Relaxed surfaces of Gd3MoO7 (P212121)

Miller indices refer to the conventional cell with roughly a = 7.5 Å, b = 7.5 Å, c = 10.6 Å. A slab's termination, or an adsorbate's site, needn't be the most stable one. Unless it was free, the lattice is the bulk crystal's, which may come from another functional.

A (101) slab with H added as an adsorbate (Gd24HMo8O56, net moment 1 μB), relaxed in r2SCAN+U with the first 23 atoms held:
89
Lattice="7.4731 0 0 0 12.9532 0 0 0 27.6912" pbc="T T F"
O 4.318 11.401 6.766
O 6.749 5.184 6.896
O 4.113 2.511 7.572
O 1.781 3.761 7.8
O 7.109 8.973 7.914
O 0.24 12.462 7.868
O 1.917 10.149 8.037
O 7.089 2.315 8.079
O 3.47 6.052 8.107
Gd 5.535 0.614 8.162
Mo 7.397 4.261 8.244
Mo 3.687 4.142 8.295
Gd 5.685 7.067 8.326
Mo 3.785 10.751 8.269
Gd 1.77 1.44 8.404
O 4.115 8.805 8.394
Mo 0.052 10.699 8.424
Gd 1.95 7.84 8.518
O 3.419 12.827 8.778
O 0.321 6.335 8.934
O 5.652 11.164 9.017
O 5.48 4.632 9.061
O 3.337 3.549 9.992
O 5.63 0.976 10.307
O 0.242 4.058 10.265
O 0.29 10.599 10.302
O 3.464 10.648 10.378
O 1.612 1.144 10.537
O 5.634 7.468 10.503
O 2.017 7.717 10.684
Gd 5.542 9.771 10.941
Gd 5.598 3.199 10.961
Gd 0.092 6.223 11.139
Gd 3.628 12.818 11.081
Gd 7.34 0.088 11.721
Gd 1.797 3.092 11.734
Gd 3.866 6.666 11.799
Gd 1.913 9.731 11.783
O 5.603 5.162 12.141
O 5.481 11.718 12.122
O 1.917 5.323 12.311
O 3.959 2.269 12.404
O 1.883 11.89 12.425
O 7.166 2.357 12.5
O 7.179 9.039 12.549
O 4.039 8.914 12.652
O 1.868 1.658 13.824
O 1.853 8.212 13.887
O 7.162 0.105 14.02
O 3.976 6.628 14.064
Mo 3.708 2.042 14.313
Mo 7.443 8.551 14.341
Gd 5.573 11.389 14.336
Gd 5.569 4.894 14.408
O 7.142 6.727 14.421
O 4.074 0.238 14.519
Mo 7.445 2.079 14.523
Gd 1.848 5.667 14.555
Mo 3.687 8.578 14.598
Gd 1.808 12.237 14.637
O 3.367 3.916 14.719
O 0.273 10.432 14.859
O 5.52 2.55 14.988
O 0.233 4.029 14.988
O 5.59 8.955 14.973
O 3.446 10.522 14.999
O 0.196 1.535 16.425
O 3.328 1.873 16.399
O 3.431 8.121 16.365
O 0.333 8.344 16.468
O 5.311 5.381 16.561
O 5.774 11.795 16.559
O 2.048 5.56 16.791
O 1.669 11.923 16.92
Gd 5.39 1.068 17.015
Gd 5.774 7.5 17.11
Gd 3.622 3.952 17.222
Gd 7.447 10.481 17.19
Gd 7.381 4.18 17.478
Gd 3.837 10.86 17.46
Gd 1.975 1.037 17.872
Gd 1.619 7.349 17.892
O 5.555 3.002 18.067
O 5.549 9.475 18.093
O 3.892 12.877 18.333
O 1.761 3.195 18.363
O 7.266 6.345 18.36
O 1.916 9.597 18.677
H 1.895 9.834 19.608

A (101) slab with H added as an adsorbate (Gd24HMo8O56, net moment 1 μB), relaxed in r2SCAN+U with the first 23 atoms held:
89
Lattice="7.4731 0 0 0 12.9532 0 0 0 27.6912" pbc="T T F"
O 4.318 11.401 6.766
O 6.749 5.184 6.896
O 4.113 2.511 7.572
O 1.781 3.761 7.8
O 7.109 8.973 7.914
O 0.24 12.462 7.868
O 1.917 10.149 8.037
O 7.089 2.315 8.079
O 3.47 6.052 8.107
Gd 5.535 0.614 8.162
Mo 7.397 4.261 8.244
Mo 3.687 4.142 8.295
Gd 5.685 7.067 8.326
Mo 3.785 10.751 8.269
Gd 1.77 1.44 8.404
O 4.115 8.805 8.394
Mo 0.052 10.699 8.424
Gd 1.95 7.84 8.518
O 3.419 12.827 8.778
O 0.321 6.335 8.934
O 5.652 11.164 9.017
O 5.48 4.632 9.061
O 3.337 3.549 9.992
O 5.632 0.972 10.314
O 0.241 4.055 10.265
O 0.292 10.61 10.299
O 3.468 10.653 10.377
O 1.608 1.147 10.54
O 5.639 7.473 10.498
O 2.015 7.718 10.678
Gd 5.604 3.197 10.957
Gd 5.552 9.779 10.953
Gd 0.089 6.233 11.143
Gd 3.626 12.809 11.076
Gd 1.79 3.096 11.733
Gd 7.335 0.098 11.752
Gd 3.871 6.662 11.771
Gd 1.91 9.73 11.778
O 5.605 5.151 12.121
O 5.478 11.729 12.156
O 1.921 5.321 12.292
O 3.963 2.28 12.431
O 1.877 11.899 12.416
O 7.168 2.365 12.521
O 7.195 9.049 12.514
O 4.036 8.902 12.633
O 1.868 1.65 13.85
O 1.858 8.207 13.869
O 3.994 6.607 14.022
O 7.161 0.126 14.081
Mo 3.7 2.059 14.327
O 7.138 6.723 14.301
Mo 7.444 8.556 14.32
Gd 5.584 4.904 14.382
Gd 5.58 11.373 14.387
Gd 1.849 5.719 14.513
O 4.098 0.262 14.617
Mo 7.441 2.092 14.56
Mo 3.699 8.57 14.579
Gd 1.826 12.222 14.64
O 3.364 3.938 14.718
O 0.295 10.417 14.843
O 5.591 8.956 14.928
O 5.513 2.579 15.034
O 0.252 4.059 14.96
O 3.436 10.494 15.02
O 3.465 7.993 16.303
O 3.306 1.921 16.415
O 0.29 8.294 16.405
O 0.124 1.674 16.506
O 5.371 5.301 16.592
O 5.791 11.806 16.578
O 1.988 5.537 16.765
Gd 5.349 0.964 16.926
O 1.624 12.047 16.876
Gd 3.562 4.012 17.144
Gd 5.786 7.492 17.133
Gd 0.059 10.44 17.236
Gd 0.045 4.302 17.427
Gd 3.74 10.806 17.561
Gd 1.964 1.067 17.891
Gd 1.671 7.484 17.885
O 5.541 9.452 18.063
O 5.523 2.979 18.316
O 1.925 9.62 18.333
O 3.882 12.926 18.339
O 1.798 3.256 18.39
O 7.307 6.373 18.365
H 5.41 2.813 19.256

A (101) slab with H added as an adsorbate (Gd24HMo8O56, net moment 1 μB), relaxed in r2SCAN+U with the first 23 atoms held:
89
Lattice="7.4731 0 0 0 12.9532 0 0 0 27.6912" pbc="T T F"
O 4.318 11.401 6.766
O 6.749 5.184 6.896
O 4.113 2.511 7.572
O 1.781 3.761 7.8
O 7.109 8.973 7.914
O 0.24 12.462 7.868
O 1.917 10.149 8.037
O 7.089 2.315 8.079
O 3.47 6.052 8.107
Gd 5.535 0.614 8.162
Mo 7.397 4.261 8.244
Mo 3.687 4.142 8.295
Gd 5.685 7.067 8.326
Mo 3.785 10.751 8.269
Gd 1.77 1.44 8.404
O 4.115 8.805 8.394
Mo 0.052 10.699 8.424
Gd 1.95 7.84 8.518
O 3.419 12.827 8.778
O 0.321 6.335 8.934
O 5.652 11.164 9.017
O 5.48 4.632 9.061
O 3.337 3.549 9.992
O 5.653 0.97 10.311
O 0.236 4.047 10.27
O 0.294 10.623 10.303
O 3.472 10.649 10.373
O 1.585 1.148 10.539
O 5.634 7.46 10.492
O 2.027 7.711 10.674
Gd 5.556 9.766 10.945
Gd 5.585 3.195 10.95
Gd 0.094 6.241 11.148
Gd 3.635 12.82 11.081
Gd 7.343 0.056 11.737
Gd 1.79 3.092 11.726
Gd 3.877 6.658 11.771
Gd 1.918 9.724 11.774
O 5.608 5.144 12.122
O 5.49 11.712 12.137
O 1.929 5.313 12.296
O 3.931 2.213 12.357
O 1.891 11.894 12.409
O 7.215 8.973 12.478
O 7.123 2.389 12.592
O 4.047 8.91 12.631
O 1.802 1.68 13.826
O 1.879 8.197 13.868
O 7.172 0.113 14.047
O 4.028 6.616 14.016
Mo 3.732 2.091 14.288
O 7.158 6.724 14.343
Mo 7.465 8.559 14.316
Gd 5.612 4.901 14.384
Gd 5.56 11.391 14.37
Mo 0.016 2.08 14.54
Gd 1.89 5.711 14.523
Mo 3.719 8.563 14.574
Gd 1.871 12.231 14.631
O 4.093 0.191 14.665
O 3.431 4.016 14.776
O 0.322 10.398 14.819
O 5.607 8.959 14.922
O 5.615 2.555 14.961
O 0.304 4.036 14.966
O 3.436 10.472 15.043
O 0.208 1.591 16.317
O 3.494 7.99 16.31
O 3.34 1.941 16.404
O 0.32 8.308 16.417
O 5.421 5.295 16.613
O 5.829 11.782 16.573
Gd 5.334 0.927 16.833
O 2.006 5.555 16.792
O 1.63 12.057 16.876
Gd 3.584 4.024 17.131
Gd 5.81 7.504 17.114
Gd 0.083 10.443 17.229
Gd 0.066 4.374 17.447
Gd 3.769 10.779 17.536
Gd 2.038 1.045 17.884
Gd 1.704 7.51 17.893
O 5.558 9.449 18.065
O 5.616 2.918 18.233
O 1.959 9.64 18.341
O 3.922 12.928 18.307
O 1.782 3.223 18.355
O 7.334 6.399 18.386
H 5.542 2.695 19.166
